Relaxed structures: amorphous SiO2/HfO2 with an oxide layer of 75% Lu and 25% Y

Each slab has the added oxide between SiO2 below and HfO2 above. Learned potentials melted, quenched and relaxed it. DFT then relaxed only its middle, for up to 12 steps.

A slab (Hf24Lu6O108Si24Y2), relaxed in r2SCAN:
164
Lattice="10.5 0 0 0 10.5 0 0 0 29" pbc="T T F"
O 0.076 7.246 5.05
O 2.615 6.814 5.226
O 3.907 4.44 5.631
O 7.717 6.801 5.579
O 5.443 2.107 5.717
O 1.752 9.341 5.692
O 6.523 4.466 5.768
Si 1.427 7.761 5.802
O 3.986 0.092 5.876
O 5.176 6.732 5.868
Si 9.23 7.217 5.979
Si 3.738 6.014 6.059
O 6.92 10.473 6.062
Si 5.208 3.607 6.194
O 9.103 8.836 6.165
Si 6.545 5.991 6.335
Si 5.449 0.635 6.396
Si 2.524 10.424 6.624
O 1.488 1.186 6.85
Si 8.323 10.082 6.833
O 9.348 0.839 7.035
O 9.539 5.99 7.023
O 10.342 3.313 7.064
O 1.266 7.563 7.418
Si 0.108 1.765 7.544
O 3.376 6.123 7.644
O 5.057 3.62 7.81
Si 10.142 4.735 7.844
O 5.37 0.556 8.015
O 6.45 5.825 7.986
O 2.964 9.984 8.143
O 7.96 9.428 8.259
Si 2.001 6.512 8.415
O 1.083 5.178 8.455
Si 5.653 4.68 8.873
Si 4.172 0.146 9.021
O 0.336 1.779 9.128
O 9.231 4.567 9.148
O 4.374 5.137 9.81
O 3.724 1.454 9.92
O 2.187 7.039 9.896
Si 8.222 9.736 9.86
O 8.691 0.777 10.085
O 6.549 3.956 10.054
O 4.415 9.541 10.171
Si 10.037 1.582 10.531
O 6.809 9.371 10.496
Si 9.558 4.596 10.731
O 9.173 8.854 10.865
O 9.669 3.044 11.152
O 0.387 5.423 11.18
Si 1.671 6.398 11.271
Si 5.531 9.742 11.348
Si 4.2 4.803 11.387
O 8.268 5.326 11.369
Si 4.083 1.626 11.509
Si 6.893 4.528 11.549
O 0.504 0.897 11.599
O 5.527 0.861 11.756
O 4.16 3.23 11.771
O 2.853 5.497 11.957
O 5.583 5.41 12.065
O 1.387 7.656 12.187
Si 8.568 8.804 12.432
O 3.18 0.86 12.617
O 5.157 8.864 12.636
O 7.68 7.522 12.726
O 7.125 3.489 12.795
O 7.778 10.137 12.898
Hf 1.201 1.089 13.438
O 9.837 8.723 13.455
Si 0.838 8.268 13.561
O 9.453 4.491 13.686
O 1.717 9.585 13.904
O 1.959 2.883 14
O 9.851 1.375 14.086
Si 7.976 4.103 14.078
Lu 6.187 7.346 14.077
Lu 3.914 9.735 14.162
Lu 0.877 4.638 14.374
Y 7.03 0.71 14.5
O 4.059 7.269 14.483
O 1.07 7.086 14.673
O 7.179 5.346 14.821
O 7.91 2.894 15.24
O 4.687 0.987 15.287
O 5.853 9.235 15.364
O 2.468 5.045 15.816
Hf 2.748 7.091 15.811
O 1.358 1.119 15.891
Y 3.32 2.67 15.914
Hf 9.914 1.783 15.964
O 8.392 0.244 16.142
O 0.044 3.706 16.214
O 3.093 9.143 16.259
O 5.277 3.888 16.775
Lu 7.34 4.377 16.828
Hf 4.908 10.069 17.133
O 10.337 6.561 17.564
O 3.466 1.201 17.701
Lu 1.106 4.91 17.716
Lu 1.743 10.371 17.72
O 6.354 0.981 17.844
O 3.179 6.558 17.802
O 10.074 0.807 17.917
O 6.44 6.015 17.904
O 6.4 8.953 18.08
Hf 8.051 10.299 18.052
O 2.929 3.755 18.184
Hf 4.589 5.048 18.26
O 8.096 3.108 18.478
O 3.783 9.299 18.711
O 1.18 8.713 19.008
O 8.639 8.653 19.036
O 0.256 3.806 19.203
Hf 10.164 7.323 19.32
Hf 6.819 7.373 19.332
Hf 10.011 2.14 19.471
Hf 3.297 2.223 19.461
Hf 6.54 2.228 19.454
Hf 2.935 7.727 19.481
O 5.055 3.619 19.604
O 1.469 1.231 19.781
O 8.219 0.937 19.902
O 1.413 6.269 19.927
O 8.391 6.267 19.94
O 4.845 6.536 19.871
O 4.868 1.076 20.01
O 3.115 2.234 21.58
O 6.621 2.23 21.578
O 10.124 2.235 21.58
O 3.111 7.482 21.562
O 6.621 7.476 21.559
O 10.127 7.482 21.561
O 6.622 4.947 21.764
O 3.122 4.953 21.773
O 10.123 4.952 21.773
O 3.121 10.207 21.763
O 6.623 10.202 21.756
O 10.125 10.206 21.763
Hf 4.873 6.064 22.047
Hf 8.373 6.063 22.047
Hf 1.373 0.826 22.06
Hf 4.873 0.82 22.055
Hf 8.374 0.82 22.056
Hf 1.372 6.07 22.051
Hf 3.121 8.731 23.148
Hf 6.623 8.728 23.142
Hf 10.124 8.73 23.148
Hf 3.122 3.483 23.166
Hf 6.622 3.481 23.163
Hf 10.122 3.483 23.167
O 1.371 2.187 23.543
O 4.873 2.184 23.533
O 8.372 2.183 23.535
O 1.371 7.437 23.526
O 4.871 7.435 23.513
O 8.374 7.433 23.515
O 1.372 4.632 23.586
O 4.876 4.629 23.585
O 8.369 4.628 23.584
O 1.373 9.88 23.579
O 4.875 9.876 23.575
O 8.371 9.873 23.573

A slab (Hf24Lu6O108Si24Y2), relaxed in r2SCAN:
164
Lattice="10.5 0 0 0 10.5 0 0 0 29" pbc="T T F"
O 3.287 2.171 5.224
O 3.533 9.895 5.169
O 1.272 0.677 5.257
O 3.229 7.18 5.518
O 9.991 2.781 5.611
O 2.45 4.68 5.735
Si 2.821 0.724 5.771
O 5.011 3.895 5.912
O 9.232 0.253 5.96
Si 0.002 1.269 6.018
O 7.404 2.807 6.068
Si 3.462 3.5 6.131
Si 3.416 8.642 6.199
Si 2.376 6.126 6.429
Si 8.826 3.444 6.539
O 8.62 5.064 6.638
O 0.836 6.633 6.591
Si 6.089 3.212 6.915
O 1.993 8.897 6.995
O 4.726 8.61 7.132
O 7.237 9.408 7.086
O 6.768 6.92 7.332
Si 8.752 9.887 7.26
O 3.221 0.674 7.378
O 9.786 8.64 7.433
Si 0.744 7.982 7.521
O 0.48 1.343 7.578
O 5.498 1.942 7.738
O 3.233 3.182 7.731
Si 6.188 8.374 7.75
Si 7.53 5.58 7.754
O 3.021 6.167 7.944
O 6.457 4.384 7.967
O 9.069 2.975 8.081
Si 3.953 1.817 8.279
O 8.807 0.345 8.579
Si 9.789 1.639 8.638
O 1.213 7.467 9.078
O 8.212 5.803 9.207
Si 2.712 6.795 9.393
O 6.05 8.614 9.369
O 3.64 1.855 9.789
O 3.6 8.007 10.038
O 9.953 1.735 10.261
O 3.176 5.503 10.351
O 5.848 5.885 10.409
Si 7.471 5.723 10.647
Si 4.933 8.803 10.558
O 4.688 10.335 11.009
Si 4.591 5.125 11.11
O 7.35 1.672 11.202
Si 8.911 1.036 11.334
O 5.165 3.561 11.298
O 8.692 9.965 11.339
O 7.692 4.256 11.358
Lu 2.807 1.27 11.487
O 1.519 10.058 11.496
O 8.077 6.798 11.619
Si 6.678 3.087 11.747
O 5.388 8.296 12.09
O 1.455 2.536 12.614
O 4.381 5.686 12.61
Lu 8.877 8.331 12.586
O 9.503 1.394 12.842
Y 5.819 0.172 12.889
Si 1.449 9.473 12.94
O 3.929 1.181 13.293
O 6.588 2.578 13.318
O 0.371 8.355 13.412
Si 0.414 1.856 13.56
Hf 4.3 7.348 13.566
O 2.828 8.841 13.573
O 7.527 9.455 13.91
O 1.204 0.284 14.027
Si 6.816 3.31 14.811
O 8.125 4.221 14.8
O 8.391 7.216 14.849
O 3.071 6.505 14.945
Hf 3.193 0.539 15.001
O 10.468 2.306 15.031
O 5.731 7.632 14.992
Si 7.242 8.301 15.027
O 4.987 10.13 15.031
O 5.505 4.183 15.091
Lu 1.382 7.752 15.341
Y 9.194 0.851 15.874
O 7.065 2.022 15.851
O 0.38 5.965 16.038
O 2.861 2.054 16.161
Lu 4.076 5.051 16.243
Lu 8.738 5.52 16.253
O 2.861 9.289 16.317
O 7.144 9.109 16.453
O 10.175 8.995 16.561
Hf 4.984 8.984 16.739
O 4.466 6.992 17.345
O 2.157 4.464 17.4
O 0.325 0.946 17.505
Si 1.064 5.69 17.512
O 5.395 0.368 17.671
O 5.101 3.676 17.741
O 7.99 3.769 17.73
O 7.854 7.015 17.77
O 8.267 0.518 17.905
Hf 1.788 2.312 17.875
O 1.761 7.149 17.857
Hf 6.548 2.186 17.956
Hf 8.661 8.893 17.954
Lu 1.385 9.486 18.051
O 2.747 0.593 18.409
O 10.261 5.313 18.378
O 5.09 8.722 18.989
Hf 3.506 7.194 19.243
O 0.05 2.659 19.267
O 10.136 9.51 19.253
Hf 4.355 0.201 19.429
Hf 9.559 0.932 19.433
Hf 9.044 4.071 19.387
Hf 6.673 7.115 19.39
Hf 4.209 3.947 19.541
O 5.121 5.867 19.645
O 5.288 2.035 19.656
O 2.664 2.675 19.686
O 7.959 2.214 19.835
O 7.633 8.871 19.784
O 2.681 9.011 19.84
O 2.664 5.502 19.891
O 7.809 5.577 19.989
O 3.871 0.388 21.527
O 9.123 0.378 21.542
O 3.872 3.885 21.528
O 9.125 3.879 21.544
O 3.873 7.386 21.524
O 9.124 7.382 21.545
O 1.344 0.382 21.723
O 6.597 0.391 21.734
O 1.347 3.885 21.726
O 6.598 3.888 21.733
O 1.344 7.385 21.721
O 6.601 7.389 21.733
Hf 2.464 2.134 22.009
Hf 7.715 2.138 22.028
Hf 2.463 5.637 22.008
Hf 7.715 5.637 22.029
Hf 2.463 9.134 22.006
Hf 7.715 9.14 22.027
Hf 5.123 0.39 23.116
Hf 10.382 0.38 23.121
Hf 5.125 3.888 23.116
Hf 10.384 3.881 23.123
Hf 5.125 7.389 23.113
Hf 10.383 7.382 23.123
O 1.034 2.131 23.541
O 3.833 2.141 23.484
O 9.092 2.131 23.497
O 1.03 5.636 23.541
O 3.832 5.642 23.483
O 6.272 5.639 23.546
O 9.087 5.63 23.502
O 1.031 9.129 23.541
O 3.832 9.139 23.48
O 6.272 9.141 23.547
O 9.088 9.138 23.5
O 6.275 2.141 23.551

A slab (Hf24Lu6O108Si24Y2), relaxed in r2SCAN:
164
Lattice="10.5 0 0 0 10.5 0 0 0 29" pbc="T T F"
O 6.418 1.572 5.241
O 4.098 6.416 5.242
O 6.151 4.342 5.267
O 1.29 6.825 5.287
O 8.534 3.008 5.414
O 9.166 7.465 5.387
O 7.341 9.453 5.548
O 0.769 2.7 5.813
Si 6.956 3.012 5.811
O 6.619 6.899 5.818
O 4.811 10.078 5.806
O 10.021 4.987 5.876
Si 5.498 5.743 5.875
Si 6.309 0.128 6
Si 10.364 6.546 6.017
Si 2.75 7.057 5.981
Si 7.791 7.989 6.101
Si 9.867 3.431 6.222
O 2.774 8.665 6.212
O 2.642 0.963 6.271
Si 3.431 10.082 6.635
Si 2.055 2.389 6.769
O 3.116 3.634 6.79
O 6.863 2.955 7.444
O 5.06 5.32 7.381
O 2.64 6.227 7.375
O 6.517 0.387 7.585
O 10.346 6.828 7.628
Si 3.524 4.917 7.734
O 8.091 8.083 7.709
O 9.66 3.035 7.796
O 3.594 10.123 8.241
O 1.585 2.335 8.328
Si 6.589 1.735 8.471
Si 9.029 7.041 8.548
O 8.13 5.674 8.722
Si 0.047 2.168 8.864
O 10.172 0.649 9.131
O 3.394 4.444 9.221
O 5.253 1.777 9.39
O 7.695 2.078 9.716
Si 3.259 9.532 9.724
O 1.807 8.896 9.769
O 10.132 3.036 10.246
O 9.114 7.301 10.166
O 4.41 8.41 10.163
Si 7.843 5.991 10.294
Lu 10.414 9.4 10.267
O 3.371 0.416 10.6
Si 8.548 2.981 10.745
O 6.549 6.824 10.657
Si 4.496 1.569 10.83
Si 3.343 4.543 10.823
O 8.117 4.576 11.016
Si 5.017 7.253 11.135
O 4.272 5.826 11.183
O 4.007 3.091 11.316
O 1.874 4.736 11.336
O 5.278 1.059 12.152
O 0.024 9.822 12.18
O 8.823 2.48 12.276
Lu 0.412 3.805 12.385
O 5.111 7.805 12.645
O 2.552 9.271 12.897
O 1.416 2.269 13.126
Si 1.025 9.402 13.382
Lu 4.367 9.917 13.485
Lu 4.858 2.76 13.687
O 6.893 3.498 13.692
Si 8.128 2.459 13.824
O 0.064 5.222 13.901
O 0.561 7.916 13.882
O 4.281 4.724 14.043
O 7.642 1.01 14.271
Hf 4.792 6.575 14.334
O 3.369 1.152 14.396
Si 10.16 6.718 14.43
O 8.593 6.993 14.426
O 0.931 0.059 14.546
Si 1.751 1.47 14.488
O 9.107 3.094 14.978
O 3.164 7.128 15.156
O 5.195 8.759 15.153
O 6.364 6.168 15.466
O 1.414 2.482 15.741
O 5.276 2.57 15.714
Lu 6.772 4.113 15.925
O 10.452 6.45 16.05
Hf 0.127 4.231 16.076
Lu 7.691 0.48 16.306
O 1.972 4.953 16.254
Hf 8.012 7.132 16.404
O 8.609 9.089 16.352
Y 3.46 3.346 16.748
Hf 1.963 7.006 16.683
Si 5.167 8.842 16.774
O 1.012 8.7 16.862
O 8.439 5.045 17.02
O 5.619 10.384 17.077
O 5.344 4.506 17.426
O 6.327 7.918 17.459
O 3.777 8.378 17.519
O 9.433 0.658 17.668
O 7.119 1.928 18.035
Hf 10.037 9.225 17.988
O 3.497 1.514 18.139
O 0.167 4.263 18.077
O 8.824 7.586 18.349
O 3.163 4.45 18.715
Hf 5.44 1.043 18.793
O 1.932 6.751 18.775
Hf 8.797 4.843 19.11
Hf 5.101 4.786 19.293
O 1.599 9.71 19.291
Hf 8.511 1.12 19.419
O 6.998 5.686 19.432
Hf 3.056 8.252 19.435
Hf 1.428 4.685 19.602
Y 7.071 7.99 19.616
O 6.888 10.302 19.559
Hf 2.364 1.009 19.656
O 1.446 2.716 19.928
O 9.161 2.986 19.896
O 4.539 6.703 19.947
O 9.58 9.953 19.948
O 4.22 10.059 19.905
O 5.071 2.823 19.95
O 10.123 5.965 20.002
O 3.155 1.155 21.578
O 8.405 1.155 21.581
O 3.155 4.657 21.578
O 8.405 4.656 21.581
O 3.155 8.155 21.578
O 8.405 8.153 21.58
O 0.432 1.152 21.78
O 5.684 1.154 21.776
O 0.432 4.652 21.779
O 5.684 4.653 21.775
O 0.433 8.152 21.777
O 5.683 8.155 21.775
Hf 4.571 2.905 22.061
Hf 9.82 2.901 22.066
Hf 4.571 6.404 22.061
Hf 9.82 6.402 22.066
Hf 4.572 9.905 22.062
Hf 9.822 9.9 22.065
Hf 1.908 1.152 23.165
Hf 7.157 1.153 23.166
Hf 1.908 4.651 23.166
Hf 7.157 4.653 23.166
Hf 1.909 8.15 23.165
Hf 7.156 8.153 23.165
O 3.203 2.904 23.534
O 8.453 2.905 23.539
O 3.204 6.404 23.537
O 8.454 6.404 23.54
O 3.205 9.904 23.535
O 8.454 9.902 23.538
O 0.763 2.902 23.593
O 6.012 2.905 23.589
O 0.764 6.402 23.59
O 6.013 6.404 23.587
O 0.763 9.901 23.591
O 6.012 9.905 23.587

A slab (Hf24Lu6O108Si24Y2), relaxed in r2SCAN:
164
Lattice="10.5 0 0 0 10.5 0 0 0 29" pbc="T T F"
O 2.559 4.74 5.223
O 4.433 6.752 5.237
O 5.259 4.156 5.293
O 10.474 4.151 5.56
Si 4.066 5.213 5.671
O 2.59 8.597 5.67
O 5.133 9.379 5.733
O 5.955 1.586 5.778
O 10.284 9.016 5.948
O 7.864 3.404 5.971
Si 4.122 8.143 6.076
Si 6.244 3.152 6.157
Si 1.242 4.993 6.175
O 0.971 6.608 6.206
O 7.634 10.082 6.234
Si 6.064 0.06 6.391
Si 1.165 8.214 6.377
Si 9.262 3.897 6.635
Si 8.955 9.348 6.873
O 3.843 5.244 7.27
O 9.126 5.378 7.277
O 8.441 7.936 7.447
O 5.896 3.523 7.703
O 1.379 4.453 7.726
O 4.256 7.725 7.674
O 9.848 2.943 7.849
O 5.434 0.229 7.891
O 1.408 8.662 7.91
O 6.817 6.023 8.051
Si 8.358 6.497 8.127
O 9.446 10.3 8.087
Si 3.867 6.323 8.464
Si 0.545 3.571 8.824
Si 6.134 4.733 8.764
O 2.502 6.562 9.213
Si 1.672 7.933 9.328
Si 5.85 0.468 9.425
O 7.42 0.854 9.479
O 4.837 5.446 9.452
Si 8.871 0.128 9.604
O 1.353 2.434 9.645
O 8.703 6.494 9.685
O 7.128 4.231 9.948
O 0.065 4.683 9.884
O 5.58 9.466 9.965
O 2.524 9.036 10.128
O 0.414 7.446 10.176
O 9.851 1.095 10.422
O 5.06 1.535 10.384
Si 10.049 6.091 10.501
O 8.558 9.335 10.615
Si 0.74 1.72 11.002
Si 5.157 8.78 11.324
O 4.714 7.292 11.414
O 1.594 0.462 11.576
Si 7.035 4.252 11.563
Si 2.368 9.578 11.625
Si 4.854 2.273 11.843
O 5.441 3.809 11.81
O 9.837 5.858 12.045
O 7.964 2.996 12.059
O 3.977 9.754 12.087
O 0.632 2.797 12.187
Si 8.063 9.316 12.166
O 3.364 2.427 12.35
O 6.428 9.034 12.352
O 7.107 5.539 12.507
O 2.327 5.761 12.553
O 1.693 8.517 12.613
O 8.308 0.349 12.711
O 5.936 1.53 12.911
Si 7.578 1.769 13.009
Y 4.889 5.866 13.043
Hf 2.086 3.827 13.176
O 8.798 8.461 13.305
Si 2.005 7.124 13.467
Lu 9.136 6.351 13.886
O 3.527 7.485 14.075
O 3.784 4.382 14.211
Lu 4.688 9.451 14.203
O 0.714 6.84 14.372
O 7.991 1.964 14.56
O 1.289 3.582 15.017
O 6.641 9.728 15.068
Lu 8.937 10.063 15.082
O 4.221 0.752 15.153
O 10.446 0.967 15.222
O 8.742 4.442 15.168
O 6.835 6.583 15.172
Hf 10.007 2.788 15.602
Lu 6.288 1.536 15.843
O 5.728 3.624 16.046
Lu 3.504 4.058 16.22
O 4.482 8.799 16.302
Hf 7.237 4.979 16.385
Hf 6.694 8.213 16.409
O 8.638 8.385 16.47
O 8.12 0.58 16.903
Hf 3.551 0.354 16.974
O 2.841 2.264 17.216
O 2.825 5.858 17.212
O 1.708 10.361 17.45
O 8.723 5.871 17.515
O 5.599 6.415 17.5
O 5.374 0.929 17.63
O 9.563 2.699 17.592
Hf 3.813 7.568 17.773
O 6.994 4.08 18.386
O 6.734 8.843 18.423
O 1.893 7.803 18.542
Hf 9.104 0.876 18.55
Lu 8.842 7.674 18.67
O 3.871 9.44 18.74
O 9.993 9.515 18.848
O 0.961 4.061 18.878
Hf 2.359 2.59 19.118
O 3.692 4.13 19.11
Y 9.207 4.503 19.093
Hf 1.978 5.752 19.121
Hf 5.639 5.224 19.215
Hf 1.497 9.668 19.205
Hf 5.703 10.35 19.229
O 7.401 1.051 19.637
O 0.589 1.286 19.61
O 3.75 1.26 19.737
O 0.064 6.422 19.668
O 3.936 6.614 19.662
O 7.295 6.396 19.754
O 2.066 5.17 21.315
O 5.567 5.171 21.315
O 9.068 5.17 21.314
O 2.067 10.419 21.317
O 5.566 10.42 21.317
O 9.069 10.42 21.317
O 2.067 2.445 21.509
O 5.567 2.446 21.511
O 9.065 2.446 21.509
O 2.066 7.697 21.507
O 5.567 7.697 21.51
O 9.066 7.696 21.509
Hf 0.315 1.331 21.798
Hf 3.816 1.33 21.799
Hf 7.316 1.331 21.8
Hf 0.316 6.581 21.797
Hf 3.816 6.582 21.797
Hf 7.316 6.582 21.798
Hf 2.067 3.917 22.898
Hf 5.567 3.917 22.898
Hf 9.066 3.917 22.898
Hf 2.067 9.166 22.899
Hf 5.567 9.167 22.9
Hf 9.068 9.166 22.9
O 0.316 2.77 23.321
O 3.817 2.77 23.324
O 7.316 2.769 23.327
O 0.315 5.211 23.271
O 3.815 5.211 23.271
O 7.318 5.21 23.271
O 0.317 8.019 23.323
O 3.816 8.019 23.323
O 7.317 8.018 23.325
O 0.317 10.461 23.274
O 3.816 10.46 23.275
O 7.316 10.459 23.274

A slab (Hf24Lu6O108Si24Y2), relaxed in r2SCAN:
164
Lattice="10.5 0 0 0 10.5 0 0 0 29" pbc="T T F"
O 8.712 0.802 5.241
O 3.571 0.845 5.408
O 0.924 1.578 5.356
O 3.072 6.178 5.397
O 9.361 3.34 5.484
O 2.744 3.464 5.497
O 6.132 10.405 5.639
O 8.337 8.736 5.683
Si 9.87 1.815 5.821
O 0.664 5.128 5.805
Si 2.43 1.911 5.925
O 8.807 6.131 5.893
O 4.128 8.732 5.867
Si 2.249 4.91 6.045
Si 7.721 10.218 5.985
Si 9.651 4.77 6.227
Si 4.583 10.281 6.166
Si 3.612 7.319 6.453
Si 8.448 7.494 6.723
O 4.711 6.505 7.332
O 9.931 1.533 7.425
O 7.008 7.413 7.417
O 2.352 7.602 7.463
O 2.51 1.845 7.552
O 7.852 10.403 7.597
O 2.392 4.998 7.67
O 4.439 0.126 7.769
O 9.295 4.494 7.8
O 9.434 7.773 8.001
O 7.606 2.42 8.093
O 6.715 4.896 8.181
Si 6.062 6.389 8.192
Si 8.604 1.15 8.278
Si 2.115 6.365 8.502
Si 3.667 1.329 8.571
Si 7.96 3.932 8.552
O 4.771 2.489 8.947
O 0.68 6.407 9.181
Si 10.21 7.66 9.458
O 2.73 0.478 9.667
O 3.125 6.533 9.724
O 5.797 6.84 9.704
O 8.751 0.793 9.836
O 0.588 9.04 9.84
O 8.573 4.021 10.003
Si 4.944 3.101 10.535
Si 4.486 6.299 10.501
Si 1.541 10.256 10.533
O 4.664 4.699 10.641
O 9.301 7.104 10.735
O 0.513 0.928 11.052
O 6.49 2.939 11.117
Si 9.412 1.005 11.297
Si 7.946 3.591 11.398
O 4.069 2.286 11.573
O 4.431 7.337 11.723
O 8.947 2.442 11.948
O 2.248 9.677 11.879
O 7.922 5.004 12.181
Si 9.024 6.271 12.156
O 8.943 10.479 12.436
O 10.327 5.55 12.828
Lu 7.317 9.162 12.958
O 8.376 7.315 13.168
Si 4.311 7.258 13.323
Lu 4.548 1.798 13.536
O 3.677 5.774 13.54
Si 2.214 9.742 13.508
O 6.018 0.268 13.602
O 5.756 7.599 13.905
O 3.145 8.348 13.921
O 3.014 0.532 14.142
O 0.778 9.754 14.184
Si 10.398 4.826 14.313
O 9.942 3.266 14.385
Lu 9.912 0.993 14.529
O 3.364 3.371 14.697
Si 3.042 4.965 14.806
O 1.413 5.112 14.84
O 7.867 9.244 14.963
O 9.345 5.511 15.376
Y 7.551 6.999 15.351
O 8.067 1.51 15.489
Hf 6.501 0.111 15.603
O 6.579 5.113 15.734
O 5.083 1.571 15.934
Lu 8.09 3.638 15.894
O 0.755 1.5 16.147
O 3.631 5.738 16.087
Lu 2.899 1.946 16.23
O 5.149 9.075 16.194
Y 3.103 8.046 16.254
Lu 5.411 5.277 17.535
O 1.975 9.629 17.472
O 6.819 7.276 17.586
O 6.836 0.108 17.733
O 4.03 3.255 17.726
O 6.748 3.341 17.703
O 9.35 3.633 17.734
O 1.522 6.993 17.721
O 1.414 3.652 17.753
O 9.508 7.076 17.877
Hf 0.113 1.93 17.987
O 4.212 7.264 17.975
O 9.724 10.499 17.959
O 4.282 0.125 18.093
Hf 5.486 1.799 18.244
Hf 0.251 5.335 18.176
Hf 5.539 8.848 18.202
Hf 0.287 8.709 18.272
O 1.741 1.584 19.104
Hf 8.021 7.041 19.313
Hf 8.175 0.063 19.384
Hf 2.845 3.556 19.36
Hf 7.978 3.589 19.386
O 6.926 5.33 19.357
Hf 2.852 6.955 19.447
Hf 2.819 10.364 19.394
O 6.99 8.843 19.635
O 6.939 1.769 19.693
O 4.104 5.22 19.728
O 1.59 5.302 19.656
O 9.461 1.866 19.78
O 9.45 5.267 19.787
O 1.607 8.693 19.793
O 4.184 1.913 19.895
O 4.196 8.782 19.889
O 9.463 8.798 19.86
O 3.029 0.046 21.508
O 8.282 0.041 21.507
O 3.03 3.534 21.499
O 8.284 3.552 21.499
O 3.035 7.023 21.505
O 8.287 7.051 21.497
O 0.308 0.042 21.713
O 5.554 0.044 21.703
O 0.307 3.545 21.701
O 5.559 3.543 21.687
O 0.314 7.046 21.698
O 5.56 7.039 21.688
Hf 4.438 1.794 21.989
Hf 9.695 1.795 21.991
Hf 4.439 5.289 21.983
Hf 9.694 5.298 21.984
Hf 4.446 8.789 21.986
Hf 9.695 8.793 21.996
Hf 1.779 0.041 23.097
Hf 7.026 0.045 23.087
Hf 1.779 3.541 23.088
Hf 7.023 3.547 23.079
Hf 1.778 7.037 23.09
Hf 7.028 7.043 23.079
O 8.315 5.302 23.45
O 0.628 1.796 23.521
O 3.069 1.794 23.465
O 5.876 1.8 23.512
O 8.315 1.801 23.453
O 0.625 5.295 23.517
O 3.068 5.28 23.459
O 5.874 5.294 23.509
O 0.63 8.787 23.527
O 3.07 8.785 23.453
O 5.879 8.79 23.511
O 8.318 8.794 23.463

A slab (Hf24Lu6O108Si24Y2), relaxed in r2SCAN:
164
Lattice="10.5 0 0 0 10.5 0 0 0 29" pbc="T T F"
O 4.519 5.859 5.123
O 4.384 8.617 5.224
O 6.736 7.377 5.262
O 4.951 3.143 5.457
O 8.844 5.83 5.6
Si 5.155 7.275 5.646
O 5.227 0.574 5.659
O 8.979 3.137 5.799
O 2.621 10.382 5.912
O 0.638 4.596 6.056
Si 4.517 4.554 6.114
Si 4.161 9.939 6.131
Si 8.043 7.101 6.197
O 8.569 0.456 6.305
Si 9.541 4.578 6.316
O 9.036 8.365 6.259
O 1.422 2.11 6.367
Si 5.426 1.963 6.474
Si 8.461 1.982 6.821
O 3.075 4.313 6.807
Si 1.598 0.597 6.947
Si 1.624 3.633 6.921
O 6.899 2.22 7.04
Si 9.264 9.726 7.095
O 0.322 10.137 7.14
O 5.689 4.797 7.221
O 5.017 7.252 7.272
O 7.51 6.721 7.694
O 4.508 1.939 7.828
O 4.37 9.854 7.771
O 9.303 4.631 7.949
Si 6.006 6.187 7.993
O 9.339 2.092 8.202
O 2.257 0.732 8.426
O 1.1 3.578 8.474
Si 3.866 0.668 8.612
O 8.564 9.489 8.562
Si 10.008 3.449 8.834
O 5.752 6.097 9.549
Si 8.915 9.89 10.128
O 4.241 0.247 10.155
O 9.58 3.497 10.364
O 10.452 9.489 10.396
O 8.777 0.947 10.763
O 4.636 8.071 10.932
O 7.887 8.929 10.904
O 1.445 1.054 11.024
Si 5.33 6.607 11.012
O 2.387 9.182 11.317
Si 3.97 9.53 11.264
Si 9.109 2.383 11.466
O 2.49 3.569 11.533
Si 1.016 10.012 11.509
O 4.49 5.345 11.596
O 6.669 6.776 11.905
Si 1.573 2.311 12.004
Si 7.8 7.923 12.17
O 10.468 2.535 12.44
O 8.01 3.021 12.435
Si 3.703 4.229 12.466
O 9.183 7.193 12.575
O 4.468 10.059 12.723
O 0.412 9.957 13
O 4.655 3.043 13.102
O 2.126 1.897 13.435
O 7.421 8.816 13.459
O 3.049 5.033 13.685
Lu 9.174 5.326 13.721
Lu 6.636 3.149 13.989
Lu 3.911 1.043 14.155
Y 9.642 8.8 14.437
O 7.255 5.06 14.511
O 6.163 0.802 14.741
Lu 5.666 8.922 14.697
O 8.947 0.504 14.807
Y 0.202 1.914 14.751
O 4.648 6.904 14.907
O 10.461 4.076 15.055
Si 3.456 5.756 15.09
O 9.768 6.705 15.117
O 3.655 9.714 15.408
Si 7.596 0.948 15.647
O 2.08 6.349 15.607
O 1.961 1.068 15.721
O 7.679 2.574 15.8
O 4.219 4.624 16.05
Lu 6.23 6.052 16.147
O 7.108 8.073 16.052
O 0.911 9.13 16.117
Si 2.261 10.051 16.21
Hf 0.398 5.625 16.399
O 7.594 0.19 17.013
O 9.62 4.475 17.799
O 6.159 4.702 17.794
O 1.901 4.762 17.779
O 10.113 6.906 17.799
O 2.577 9.959 17.833
Hf 4.153 3.534 17.948
O 5.626 2.167 17.965
O 5.696 7.265 18.044
Hf 7.352 8.846 18.034
O 5.547 9.828 18.005
O 9.688 1.858 18.07
O 2.47 2.296 18.142
Lu 7.751 3.169 18.101
O 2.461 7.416 18.169
Hf 0.693 8.609 18.312
O 9.341 9.361 18.257
Hf 0.651 3.26 18.572
Hf 4.11 8.564 18.615
O 4.12 4.835 19.425
Hf 5.809 0.803 19.535
Hf 6.064 5.878 19.542
Hf 9.429 5.912 19.527
Hf 9.308 0.515 19.565
Hf 2.474 0.828 19.628
Hf 2.328 5.943 19.561
O 7.774 4.756 19.727
O 7.719 7.298 19.704
O 7.456 10.039 19.734
O 0.76 10.103 19.681
O 7.639 1.991 19.933
O 0.622 4.754 19.967
O 0.651 7.345 20.031
O 4.053 10.031 19.977
O 0.741 2.042 20.134
O 4.158 2.094 20.068
O 4.173 7.241 20.103
O 2.422 0.905 21.702
O 5.914 0.902 21.703
O 9.409 0.902 21.704
O 2.418 6.161 21.677
O 5.912 6.156 21.681
O 9.41 6.157 21.678
O 2.418 3.431 21.887
O 5.914 3.429 21.897
O 9.415 3.428 21.892
O 2.421 8.688 21.875
O 5.923 8.686 21.878
O 9.418 8.686 21.876
Hf 0.667 2.317 22.184
Hf 4.166 2.313 22.189
Hf 7.663 2.315 22.19
Hf 0.669 7.571 22.155
Hf 4.17 7.569 22.157
Hf 7.669 7.568 22.159
Hf 2.418 4.909 23.266
Hf 5.914 4.909 23.273
Hf 9.416 4.909 23.268
Hf 2.421 10.147 23.279
Hf 5.921 10.147 23.282
Hf 9.419 10.146 23.281
O 0.665 6.201 23.627
O 4.163 6.201 23.634
O 7.663 6.201 23.636
O 0.668 0.942 23.654
O 4.168 0.941 23.663
O 7.663 0.943 23.665
O 0.668 3.761 23.702
O 4.163 3.759 23.709
O 7.666 3.761 23.708
O 0.67 8.999 23.693
O 4.172 8.997 23.693
O 7.673 8.998 23.698
